Relaxed structures: Si0.125Ge0.875/Si on Si0.75Ge0.25(110)

Each layer is strained to the substrate's lattice, and an alloy is one quasirandom cell.

A superlattice of the two layers (Ge56Si72), relaxed in r2SCAN:
128
Lattice="7.7584 0 0 0 10.972 0 0 0 31.3778" pbc="T T T"
Ge 3.876 0.031 0.968
Si 0.004 0.052 1.009
Ge 1.936 4.078 0.978
Ge 5.823 4.08 0.977
Ge 0.003 5.517 0.965
Ge 3.876 5.509 0.975
Ge 1.908 9.6 0.981
Ge 5.852 9.604 0.979
Si 0.012 1.334 2.987
Ge 3.869 1.352 3.005
Ge 5.85 2.722 3
Ge 1.908 2.759 3.029
Ge 0.01 6.836 3.004
Ge 3.869 6.841 3.005
Ge 5.822 8.242 2.999
Ge 1.936 8.276 3.029
Ge 0.026 0.017 4.991
Si 1.931 4.088 5.017
Ge 5.827 4.083 5.012
Ge 0.026 5.478 5.016
Ge 3.853 5.47 5.014
Si 1.932 9.592 5.017
Ge 5.825 9.587 5.013
Ge 3.853 10.962 5.015
Ge 3.871 1.354 7.025
Ge 5.825 2.744 7.033
Ge 1.934 2.773 7.01
Ge 0.008 6.839 7.026
Ge 3.871 6.848 7.028
Ge 5.827 8.249 7.034
Ge 1.931 8.277 7.01
Ge 0.009 1.332 7.052
Si 0.007 0.038 9.069
Ge 3.873 0.019 9.05
Ge 1.937 4.089 9.053
Ge 5.821 4.093 9.054
Ge 0.006 5.506 9.051
Ge 3.874 5.503 9.052
Ge 1.909 9.608 9.053
Ge 5.85 9.614 9.054
Si 0.01 1.333 11.034
Ge 3.87 1.353 11.075
Ge 5.851 2.719 11.063
Ge 1.907 2.75 11.087
Ge 0.008 6.84 11.077
Ge 3.871 6.847 11.068
Ge 5.822 8.244 11.066
Ge 1.936 8.272 11.09
Ge 0.026 0.021 13.039
Si 1.932 4.084 13.074
Ge 5.826 4.079 13.077
Ge 0.026 5.48 13.088
Ge 3.853 5.468 13.07
Si 1.932 9.59 13.078
Ge 5.825 9.586 13.083
Ge 3.852 10.966 13.088
Ge 0.01 1.342 15.094
Ge 3.869 1.342 15.113
Ge 1.939 2.795 15.086
Ge 5.819 2.761 15.114
Ge 0.01 6.826 15.114
Ge 3.868 6.824 15.098
Ge 5.82 8.247 15.11
Ge 1.937 8.282 15.081
Si 1.94 4.134 17.07
Si 5.818 4.136 17.071
Si 0.003 5.47 17.079
Si 3.876 5.474 17.072
Si 1.94 9.617 17.068
Si 5.818 9.618 17.07
Si 0.003 10.954 17.064
Si 3.876 10.955 17.077
Si 3.88 1.382 18.967
Si 7.757 1.381 18.959
Si 1.94 2.733 18.96
Si 5.818 2.738 18.964
Si 3.88 6.869 18.965
Si 7.757 6.869 18.968
Si 1.939 8.219 18.961
Si 5.819 8.224 18.965
Si 1.939 4.121 20.867
Si 5.819 4.121 20.871
Si 0 5.481 20.872
Si 3.879 5.481 20.871
Si 1.939 9.608 20.867
Si 5.819 9.609 20.871
Si 0 10.969 20.869
Si 3.879 10.968 20.872
Si 0 1.378 22.781
Si 3.879 1.378 22.779
Si 1.94 2.739 22.778
Si 5.819 2.738 22.779
Si 0 6.865 22.779
Si 3.879 6.865 22.779
Si 1.939 8.226 22.778
Si 5.819 8.226 22.779
Si 1.939 4.121 24.687
Si 5.819 4.121 24.687
Si 0 5.482 24.686
Si 3.879 5.482 24.688
Si 1.94 9.608 24.688
Si 5.819 9.608 24.688
Si 0 10.97 24.695
Si 3.879 10.969 24.687
Si 0 1.381 26.608
Si 3.879 1.38 26.594
Si 1.94 2.741 26.599
Si 5.818 2.741 26.597
Si 0 6.865 26.593
Si 3.879 6.863 26.598
Si 1.94 8.224 26.596
Si 5.819 8.223 26.595
Si 1.939 4.126 28.508
Si 5.82 4.125 28.504
Si 0 5.479 28.497
Si 3.88 5.483 28.511
Si 1.94 9.611 28.502
Si 5.819 9.611 28.498
Si 0 10.963 28.516
Si 3.88 10.964 28.497
Si 3.881 1.392 30.385
Si 7.757 1.37 30.429
Si 1.935 2.717 30.394
Si 5.824 2.722 30.391
Si 3.881 6.889 30.402
Si 7.757 6.881 30.383
Si 1.933 8.221 30.4
Si 5.825 8.226 30.397
